Relaxed structures from a DFT study of tBuCOOH adsorbed on 4H-SiC(0001), with one OH on each top Si atom

They can include metastable forms and reference structures, such as a clean host or a free molecule. Learned potentials proposed many of the starting structures, and made any amorphous part.

A slab (C53H34O14Si48), relaxed in r2SCAN+rVV10 with the first 36 atoms held:
149
Lattice="10.6518 0 0 -5.3259 9.2248 0 0 0 32" pbc="T T F"
H 0 0 5
H 5.326 0 5
H 2.663 1.538 5
H 7.989 1.538 5
H 0 3.075 5
H 5.326 3.075 5
H -2.663 4.613 5
H 2.663 4.613 5
H 0 6.15 5
H 5.326 6.15 5
H -2.663 7.688 5
H 2.663 7.688 5
C 0 0 6.098
C 5.326 0 6.098
C 2.663 1.537 6.098
C 7.989 1.537 6.098
C 0 3.075 6.098
C 5.326 3.075 6.098
C -2.663 4.612 6.098
C 2.663 4.612 6.098
C 0 6.15 6.098
C 5.326 6.15 6.098
C -2.663 7.687 6.098
C 2.663 7.687 6.098
Si 3.551 0 6.729
Si 8.877 0 6.729
Si 0.888 1.537 6.729
Si 6.213 1.537 6.729
Si -1.775 3.075 6.729
Si 3.551 3.075 6.729
Si 0.888 4.612 6.729
Si 6.213 4.612 6.729
Si -1.775 6.15 6.729
Si 3.551 6.15 6.729
Si -4.438 7.687 6.729
Si 0.888 7.687 6.729
C 3.551 0.001 8.617
C 8.877 0.001 8.616
C 0.887 1.538 8.618
C 6.214 1.535 8.617
C -1.775 3.076 8.618
C 3.551 3.076 8.616
C 0.888 4.611 8.617
C 6.215 4.611 8.617
C -1.775 6.151 8.617
C 3.551 6.151 8.616
C -4.438 7.686 8.617
C 0.887 7.685 8.617
Si 2.663 1.539 9.246
Si 7.989 1.538 9.245
Si -0.001 3.075 9.249
Si 5.326 3.073 9.245
Si -2.662 4.614 9.248
Si 2.664 4.613 9.244
Si -0.001 6.147 9.248
Si 5.326 6.148 9.245
Si -2.662 7.689 9.247
Si 2.663 7.689 9.244
Si -5.325 9.224 9.245
Si 0 9.222 9.246
C 2.663 1.542 11.128
C 7.989 1.541 11.128
C -0.001 3.074 11.134
C 5.326 3.07 11.127
C -2.662 4.617 11.133
C 2.664 4.616 11.125
C -0.001 6.144 11.133
C 5.326 6.146 11.128
C -2.662 7.692 11.13
C 2.664 7.692 11.126
C -0.001 9.219 11.129
C 5.327 9.221 11.128
Si 1.776 0.007 11.765
Si 7.1 0.005 11.762
Si 4.438 1.53 11.763
Si 9.764 1.532 11.764
Si 1.777 3.082 11.764
Si 7.1 3.079 11.762
Si -0.888 4.609 11.777
Si 4.439 4.605 11.761
Si -3.55 6.157 11.763
Si 1.777 6.155 11.76
Si -0.887 7.68 11.769
Si 4.438 7.682 11.761
C 1.783 6.165 13.642
C 1.78 0.017 13.657
C 7.105 0.013 13.654
C 4.442 1.52 13.652
C 9.769 1.521 13.654
C 1.782 3.094 13.653
C 7.104 3.087 13.651
C -0.886 4.599 13.686
C 4.445 4.595 13.652
C -3.546 6.168 13.654
C -0.882 7.669 13.662
C 4.444 7.673 13.651
Si 2.675 1.558 14.264
Si 7.999 1.552 14.259
Si 0.015 3.052 14.268
Si 5.335 3.053 14.264
Si -2.665 4.628 14.262
Si 2.676 4.635 14.262
Si 0.022 6.137 14.286
Si 5.334 6.132 14.255
Si -2.65 7.708 14.267
Si 2.675 7.702 14.259
Si -5.315 9.206 14.265
Si 0.011 9.207 14.268
O 2.777 1.638 15.913
O 8.113 1.624 15.903
O 0.134 2.961 15.914
O 5.424 2.978 15.912
O -2.692 4.713 15.923
O 2.774 4.718 15.911
O 0.26 6.121 15.903
O 5.444 6.056 15.908
O -2.548 7.779 15.914
O 2.804 7.775 15.906
O -5.223 9.133 15.915
O 0.113 9.152 15.916
H 7.164 5.185 16.237
H 7.294 1.894 16.345
H 1.982 2.023 16.317
H -0.61 2.514 16.347
H 4.625 2.598 16.311
H 1.992 5.155 16.292
H 4.648 5.679 16.319
H -3.341 8.146 16.334
H 1.982 8.051 16.34
H -0.682 8.79 16.336
H 4.625 8.76 16.314
H -0.385 5.888 16.601
H -2.092 3.944 17.283
O -1.736 3.467 18.08
O -0.592 5.377 18.298
H 1.609 3.138 18.492
H 0.416 1.825 18.551
C -0.829 4.242 18.669
C 0.921 2.592 19.142
C -0.09 3.549 19.801
H 1.505 2.097 19.92
H 1.354 5.155 20.019
H 9.073 1.987 20.099
C 0.653 4.59 20.633
C -1.062 2.752 20.675
H -1.811 3.406 21.126
H -0.041 5.3 21.086
H 1.208 4.092 21.43
H -0.508 2.267 21.481

A slab (C53H34O14Si48), relaxed in r2SCAN+rVV10 with the first 36 atoms held:
149
Lattice="10.6518 0 0 -5.3259 9.2248 0 0 0 32" pbc="T T F"
H 0 0 5
H 5.326 0 5
H 2.663 1.538 5
H 7.989 1.538 5
H 0 3.075 5
H 5.326 3.075 5
H -2.663 4.613 5
H 2.663 4.613 5
H 0 6.15 5
H 5.326 6.15 5
H -2.663 7.688 5
H 2.663 7.688 5
C 0 0 6.098
C 5.326 0 6.098
C 2.663 1.537 6.098
C 7.989 1.537 6.098
C 0 3.075 6.098
C 5.326 3.075 6.098
C -2.663 4.612 6.098
C 2.663 4.612 6.098
C 0 6.15 6.098
C 5.326 6.15 6.098
C -2.663 7.687 6.098
C 2.663 7.687 6.098
Si 3.551 0 6.729
Si 8.877 0 6.729
Si 0.888 1.537 6.729
Si 6.213 1.537 6.729
Si -1.775 3.075 6.729
Si 3.551 3.075 6.729
Si 0.888 4.612 6.729
Si 6.213 4.612 6.729
Si -1.775 6.15 6.729
Si 3.551 6.15 6.729
Si -4.438 7.687 6.729
Si 0.888 7.687 6.729
C 3.551 0.001 8.617
C 8.877 0.001 8.616
C 0.887 1.538 8.618
C 6.214 1.535 8.617
C -1.775 3.076 8.618
C 3.551 3.075 8.616
C 0.888 4.611 8.617
C 6.215 4.611 8.617
C -1.775 6.151 8.617
C 3.551 6.151 8.616
C -4.438 7.686 8.617
C 0.887 7.685 8.617
Si 2.663 1.539 9.246
Si 7.989 1.538 9.245
Si 0 3.075 9.248
Si 5.326 3.073 9.245
Si -2.662 4.614 9.248
Si 2.664 4.613 9.244
Si -0.001 6.147 9.248
Si 5.327 6.148 9.245
Si -2.662 7.689 9.247
Si 2.664 7.689 9.244
Si -5.325 9.224 9.245
Si 0 9.222 9.246
C 2.663 1.542 11.128
C 7.989 1.541 11.128
C -0.001 3.073 11.134
C 5.326 3.07 11.127
C -2.661 4.617 11.133
C 2.665 4.616 11.125
C 0 6.144 11.133
C 5.327 6.146 11.128
C -2.662 7.692 11.131
C 2.664 7.692 11.126
C 0 9.219 11.129
C 5.327 9.221 11.128
Si 1.776 0.007 11.765
Si 7.101 0.004 11.762
Si 4.438 1.53 11.762
Si 9.765 1.531 11.763
Si 1.777 3.082 11.763
Si 7.101 3.079 11.762
Si -0.888 4.609 11.777
Si 4.439 4.605 11.761
Si -3.55 6.157 11.763
Si 1.778 6.155 11.76
Si -0.886 7.68 11.769
Si 4.439 7.682 11.761
C 1.784 6.165 13.642
C 1.78 0.017 13.657
C 7.105 0.013 13.654
C 4.443 1.52 13.652
C 9.77 1.521 13.654
C 1.782 3.093 13.653
C 7.105 3.087 13.651
C -0.885 4.599 13.685
C 4.445 4.595 13.652
C -3.546 6.168 13.654
C -0.882 7.669 13.662
C 4.445 7.672 13.651
Si 2.676 1.559 14.263
Si 7.999 1.552 14.258
Si 0.015 3.052 14.267
Si 5.336 3.053 14.264
Si -2.664 4.628 14.263
Si 2.677 4.635 14.262
Si 0.022 6.137 14.286
Si 5.335 6.132 14.255
Si -2.65 7.708 14.267
Si 2.676 7.702 14.259
Si -5.314 9.206 14.264
Si 0.011 9.207 14.267
O 2.778 1.638 15.913
O 8.114 1.624 15.903
O 0.135 2.96 15.912
O 5.424 2.978 15.912
O -2.689 4.712 15.924
O 2.774 4.718 15.911
O 0.261 6.122 15.903
O 5.444 6.055 15.908
O -2.547 7.779 15.914
O 2.804 7.775 15.906
O -5.223 9.133 15.915
O 0.114 9.152 15.916
H 7.167 5.183 16.239
H 7.295 1.893 16.345
H 1.984 2.026 16.317
H -0.609 2.513 16.345
H 4.625 2.597 16.311
H 1.992 5.157 16.291
H 4.649 5.68 16.319
H -3.34 8.146 16.334
H 1.983 8.051 16.34
H -0.682 8.789 16.336
H 4.626 8.761 16.314
H -0.382 5.885 16.601
H -2.084 3.938 17.287
O -1.722 3.458 18.08
O -0.578 5.368 18.296
H 0.489 1.842 18.502
H 1.649 3.186 18.458
C -0.809 4.23 18.663
C 0.978 2.612 19.102
C -0.053 3.533 19.782
H 1.578 2.12 19.87
H 1.354 5.168 20.025
H 9.149 1.929 20.053
C -1.003 2.696 20.643
C 0.669 4.575 20.631
H -1.767 3.322 21.108
H -0.04 5.26 21.099
H -0.435 2.209 21.437
H 1.237 4.075 21.416

A slab (C53H34O14Si48), relaxed in r2SCAN+rVV10 with the first 36 atoms held:
149
Lattice="10.6518 0 0 -5.3259 9.2248 0 0 0 32" pbc="T T F"
H 0 0 5
H 5.326 0 5
H 2.663 1.538 5
H 7.989 1.538 5
H 0 3.075 5
H 5.326 3.075 5
H -2.663 4.613 5
H 2.663 4.613 5
H 0 6.15 5
H 5.326 6.15 5
H -2.663 7.688 5
H 2.663 7.688 5
C 0 0 6.098
C 5.326 0 6.098
C 2.663 1.537 6.098
C 7.989 1.537 6.098
C 0 3.075 6.098
C 5.326 3.075 6.098
C -2.663 4.612 6.098
C 2.663 4.612 6.098
C 0 6.15 6.098
C 5.326 6.15 6.098
C -2.663 7.687 6.098
C 2.663 7.687 6.098
Si 3.551 0 6.729
Si 8.877 0 6.729
Si 0.888 1.537 6.729
Si 6.213 1.537 6.729
Si -1.775 3.075 6.729
Si 3.551 3.075 6.729
Si 0.888 4.612 6.729
Si 6.213 4.612 6.729
Si -1.775 6.15 6.729
Si 3.551 6.15 6.729
Si -4.438 7.687 6.729
Si 0.888 7.687 6.729
C 3.551 0.001 8.617
C 8.877 0.001 8.616
C 0.887 1.538 8.618
C 6.214 1.535 8.617
C -1.775 3.076 8.618
C 3.551 3.076 8.616
C 0.888 4.611 8.617
C 6.215 4.611 8.617
C -1.775 6.151 8.617
C 3.551 6.151 8.616
C -4.438 7.686 8.617
C 0.887 7.685 8.617
Si 2.663 1.539 9.246
Si 7.989 1.538 9.245
Si 0 3.075 9.249
Si 5.326 3.073 9.245
Si -2.662 4.614 9.248
Si 2.664 4.614 9.244
Si -0.001 6.147 9.248
Si 5.327 6.148 9.245
Si -2.662 7.689 9.247
Si 2.663 7.689 9.244
Si -5.325 9.224 9.245
Si 0 9.222 9.246
C 2.663 1.542 11.129
C 7.989 1.541 11.128
C -0.001 3.074 11.134
C 5.326 3.07 11.127
C -2.661 4.617 11.134
C 2.665 4.616 11.125
C -0.001 6.144 11.133
C 5.327 6.146 11.128
C -2.662 7.692 11.131
C 2.664 7.692 11.126
C -5.325 9.221 11.128
C -0.001 9.219 11.129
Si 1.776 0.007 11.765
Si 7.101 0.005 11.762
Si 4.438 1.53 11.763
Si 9.765 1.531 11.764
Si 1.777 3.082 11.763
Si 7.101 3.079 11.762
Si -0.888 4.609 11.777
Si 4.439 4.605 11.761
Si -3.55 6.157 11.763
Si 1.778 6.155 11.76
Si -0.886 7.68 11.769
Si 4.439 7.682 11.761
C 1.784 6.165 13.642
C 1.78 0.018 13.658
C 7.105 0.013 13.654
C 4.443 1.52 13.652
C 9.77 1.521 13.654
C 1.782 3.094 13.653
C 7.105 3.087 13.651
C -0.886 4.599 13.685
C 4.445 4.595 13.652
C -3.546 6.168 13.654
C -0.882 7.669 13.663
C 4.445 7.673 13.651
Si 2.675 1.559 14.264
Si 7.999 1.552 14.258
Si 0.015 3.052 14.268
Si 5.336 3.053 14.264
Si -2.665 4.628 14.263
Si 2.677 4.635 14.262
Si 0.022 6.137 14.287
Si 5.335 6.132 14.255
Si -2.65 7.708 14.267
Si 2.676 7.703 14.259
Si -5.315 9.206 14.265
Si 0.011 9.207 14.267
O 2.778 1.639 15.914
O 8.114 1.624 15.903
O 0.134 2.961 15.913
O 5.424 2.978 15.913
O -2.69 4.713 15.924
O 2.774 4.718 15.911
O 0.261 6.121 15.904
O 5.444 6.055 15.908
O -2.547 7.78 15.914
O 2.804 7.776 15.906
O -5.223 9.133 15.915
O 0.114 9.152 15.916
H 7.166 5.184 16.238
H 7.295 1.893 16.346
H 1.987 2.03 16.317
H -0.611 2.511 16.345
H 4.625 2.596 16.311
H 1.992 5.157 16.292
H 4.649 5.68 16.319
H -3.341 8.148 16.333
H 1.983 8.051 16.34
H -0.681 8.788 16.336
H 4.625 8.761 16.314
H -0.381 5.881 16.602
H -2.088 3.94 17.285
O -1.733 3.459 18.081
O -0.576 5.361 18.299
H 0.525 1.867 18.504
H 1.655 3.235 18.495
C -0.82 4.227 18.669
C 0.987 2.639 19.122
C -0.076 3.528 19.795
H 1.585 2.15 19.893
H 9.159 1.888 20.016
H 1.291 5.189 20.091
C -1.024 2.659 20.625
C 0.608 4.572 20.674
H -1.812 3.261 21.082
H -0.125 5.233 21.14
H -0.461 2.175 21.425
H 1.172 4.072 21.463

A slab (C53H34O14Si48), relaxed in r2SCAN+rVV10 with the first 36 atoms held:
149
Lattice="10.6518 0 0 -5.3259 9.2248 0 0 0 32" pbc="T T F"
H 0 0 5
H 5.326 0 5
H 2.663 1.538 5
H 7.989 1.538 5
H 0 3.075 5
H 5.326 3.075 5
H -2.663 4.613 5
H 2.663 4.613 5
H 0 6.15 5
H 5.326 6.15 5
H -2.663 7.688 5
H 2.663 7.688 5
C 0 0 6.098
C 5.326 0 6.098
C 2.663 1.537 6.098
C 7.989 1.537 6.098
C 0 3.075 6.098
C 5.326 3.075 6.098
C -2.663 4.612 6.098
C 2.663 4.612 6.098
C 0 6.15 6.098
C 5.326 6.15 6.098
C -2.663 7.687 6.098
C 2.663 7.687 6.098
Si 3.551 0 6.729
Si 8.877 0 6.729
Si 0.888 1.537 6.729
Si 6.213 1.537 6.729
Si -1.775 3.075 6.729
Si 3.551 3.075 6.729
Si 0.888 4.612 6.729
Si 6.213 4.612 6.729
Si -1.775 6.15 6.729
Si 3.551 6.15 6.729
Si -4.438 7.687 6.729
Si 0.888 7.687 6.729
C 3.551 0.001 8.617
C 8.877 0.002 8.616
C 0.887 1.538 8.618
C 6.214 1.536 8.617
C -1.775 3.076 8.618
C 3.551 3.076 8.616
C 0.888 4.612 8.617
C 6.215 4.611 8.617
C -1.775 6.151 8.617
C 3.552 6.151 8.616
C -4.437 7.687 8.617
C 0.887 7.685 8.617
Si 0.001 -0.001 9.245
Si 2.663 1.539 9.245
Si 7.989 1.539 9.245
Si 0 3.075 9.249
Si 5.327 3.073 9.245
Si -2.661 4.614 9.248
Si 2.664 4.614 9.244
Si -0.001 6.147 9.248
Si 5.327 6.149 9.245
Si -2.662 7.689 9.246
Si 2.664 7.689 9.244
Si 0 9.222 9.246
C 2.663 1.542 11.128
C 7.99 1.541 11.128
C 0 3.074 11.135
C 5.327 3.07 11.127
C -2.66 4.617 11.134
C 2.665 4.616 11.125
C 0 6.144 11.133
C 5.327 6.146 11.127
C -2.661 7.692 11.13
C 2.664 7.692 11.125
C -5.324 9.222 11.128
C 0 9.22 11.129
Si 1.776 0.007 11.764
Si 7.101 0.005 11.762
Si 4.439 1.531 11.762
Si 9.765 1.532 11.764
Si 1.777 3.083 11.763
Si 7.101 3.08 11.762
Si -0.887 4.609 11.779
Si 4.44 4.606 11.76
Si -3.55 6.158 11.763
Si 1.778 6.156 11.759
Si -0.886 7.681 11.768
Si 4.439 7.683 11.76
C 1.785 6.166 13.64
C 1.782 0.018 13.656
C 7.106 0.014 13.653
C 4.444 1.521 13.652
C 9.771 1.522 13.655
C 1.784 3.094 13.653
C 7.106 3.088 13.652
C -0.885 4.599 13.69
C 4.447 4.596 13.651
C -3.545 6.169 13.654
C -0.881 7.671 13.661
C 4.445 7.673 13.65
Si 2.677 1.559 14.262
Si 8 1.552 14.258
Si 0.018 3.051 14.27
Si 5.337 3.054 14.264
Si -2.666 4.63 14.267
Si 2.678 4.636 14.261
Si 0.023 6.139 14.284
Si 5.335 6.134 14.254
Si -2.649 7.709 14.266
Si 2.677 7.703 14.259
Si -5.313 9.206 14.264
Si 0.012 9.208 14.267
O 2.777 1.639 15.912
O 8.116 1.621 15.902
O 0.144 2.952 15.916
O 5.423 2.979 15.913
O -2.703 4.72 15.928
O 2.778 4.72 15.909
O 0.266 6.128 15.901
O 5.443 6.059 15.907
O -2.545 7.78 15.913
O 2.805 7.775 15.905
O -5.217 9.132 15.914
O 0.114 9.154 15.915
H 7.152 5.199 16.23
H 7.298 1.889 16.347
H 1.978 2.023 16.306
H -0.615 2.528 16.349
H 4.623 2.6 16.31
H 2 5.159 16.295
H 4.649 5.683 16.319
H 1.984 8.048 16.34
H -3.339 8.143 16.334
H -0.682 8.793 16.335
H 4.63 8.77 16.319
H -0.378 5.898 16.598
H -2.128 3.959 17.323
O -1.695 3.435 18.048
H 1.962 3.571 18.34
O -0.549 5.34 18.284
H 0.338 1.575 18.419
C -0.714 4.167 18.566
C 1.615 3.861 19.334
C 0.041 1.907 19.416
H 1.716 4.942 19.427
H 9.673 1.568 19.595
C 0.165 3.424 19.56
H 0.699 1.423 20.141
H 2.259 3.382 20.073
C -0.297 3.863 20.96
H -1.334 3.574 21.141
H -0.211 4.945 21.072
H 0.328 3.383 21.715

A slab (C53H34O14Si48), relaxed in r2SCAN+rVV10 with the first 36 atoms held:
149
Lattice="10.6518 0 0 -5.3259 9.2248 0 0 0 32" pbc="T T F"
H 0 0 5
H 5.326 0 5
H 2.663 1.538 5
H 7.989 1.538 5
H 0 3.075 5
H 5.326 3.075 5
H -2.663 4.613 5
H 2.663 4.613 5
H 0 6.15 5
H 5.326 6.15 5
H -2.663 7.688 5
H 2.663 7.688 5
C 0 0 6.098
C 5.326 0 6.098
C 2.663 1.537 6.098
C 7.989 1.537 6.098
C 0 3.075 6.098
C 5.326 3.075 6.098
C -2.663 4.612 6.098
C 2.663 4.612 6.098
C 0 6.15 6.098
C 5.326 6.15 6.098
C -2.663 7.687 6.098
C 2.663 7.687 6.098
Si 3.551 0 6.729
Si 8.877 0 6.729
Si 0.888 1.537 6.729
Si 6.213 1.537 6.729
Si -1.775 3.075 6.729
Si 3.551 3.075 6.729
Si 0.888 4.612 6.729
Si 6.213 4.612 6.729
Si -1.775 6.15 6.729
Si 3.551 6.15 6.729
Si -4.438 7.687 6.729
Si 0.888 7.687 6.729
C 3.55 0.001 8.617
C 8.878 0.001 8.617
C 0.888 1.536 8.618
C 6.214 1.537 8.616
C -1.775 3.077 8.616
C 3.55 3.075 8.618
C 0.888 4.611 8.616
C 6.213 4.611 8.617
C -1.776 6.152 8.618
C 3.551 6.15 8.617
C -4.438 7.686 8.618
C 0.888 7.686 8.616
Si 2.662 1.537 9.25
Si 7.989 1.54 9.243
Si 0.001 3.074 9.246
Si 5.325 3.073 9.246
Si -2.663 4.615 9.246
Si 2.663 4.613 9.246
Si 0 6.148 9.245
Si 5.327 6.148 9.246
Si -2.664 7.69 9.249
Si 2.663 7.688 9.244
Si -5.324 9.223 9.248
Si 0 9.224 9.244
C 2.661 1.538 11.136
C 7.989 1.543 11.124
C 0.002 3.072 11.128
C 5.325 3.07 11.128
C -2.663 4.618 11.128
C 2.664 4.616 11.13
C 0.001 6.145 11.126
C 5.327 6.145 11.129
C -2.664 7.694 11.135
C 2.664 7.69 11.126
C -5.324 9.221 11.134
C 0.001 9.221 11.125
Si 1.774 0.005 11.78
Si 7.103 0.007 11.757
Si 4.439 1.53 11.765
Si 9.763 1.535 11.76
Si 1.777 3.08 11.768
Si 7.101 3.081 11.761
Si -0.888 4.607 11.763
Si 4.439 4.606 11.764
Si -3.549 6.156 11.767
Si 1.775 6.155 11.762
Si -0.885 7.682 11.761
Si 4.438 7.68 11.761
C 7.11 0.017 13.644
C 9.766 1.527 13.648
C -0.878 7.672 13.645
C 1.776 0.012 13.693
C 4.443 1.519 13.655
C 1.782 3.091 13.658
C 7.105 3.091 13.65
C -0.884 4.598 13.653
C 4.445 4.597 13.657
C -3.544 6.166 13.66
C 1.781 6.164 13.654
C 4.442 7.669 13.652
Si 2.677 1.562 14.284
Si 7.998 1.558 14.26
Si 0.011 3.059 14.265
Si 5.338 3.054 14.263
Si -2.651 4.627 14.265
Si 2.677 4.63 14.268
Si 0.013 6.13 14.263
Si 5.34 6.131 14.264
Si -2.639 7.697 14.276
Si 2.671 7.704 14.253
Si 0.017 9.204 14.256
Si 5.319 9.212 14.261
O 2.827 1.626 15.922
O 8.081 1.623 15.908
O 0.134 2.999 15.902
O 5.443 2.978 15.912
O -2.554 4.682 15.914
O 2.8 4.699 15.913
O 0.125 6.053 15.91
O 5.45 6.067 15.914
O -2.416 7.713 15.91
O 2.781 7.794 15.905
O 0.138 9.113 15.903
O 5.261 9.144 15.922
H 4.416 8.743 16.214
H 7.283 2.003 16.308
H 4.635 2.617 16.314
H 7.285 5.013 16.327
H -0.678 5.704 16.326
H 4.651 5.716 16.336
H 1.976 8.157 16.311
H -0.647 8.704 16.304
H 2.1 2.011 16.442
H -0.636 2.643 16.368
H 1.982 4.975 16.355
H -3.135 7.919 16.523
H -4.509 9.192 17.355
O -3.914 8.889 18.089
H 4.58 0.561 18.377
O 1.579 1.868 18.433
H -1.398 8.14 18.508
C 1.909 0.739 18.724
C -1.159 9.046 19.067
C 2.927 0.374 19.79
H -0.39 8.802 19.803
H 3.71 2.394 19.92
H -3.225 7.619 20.177
C 3.3 1.627 20.576
C -2.976 8.528 20.722
H 2.428 2.05 21.076
H -3.878 8.887 21.222
H 4.046 1.375 21.332
H -2.239 8.282 21.489
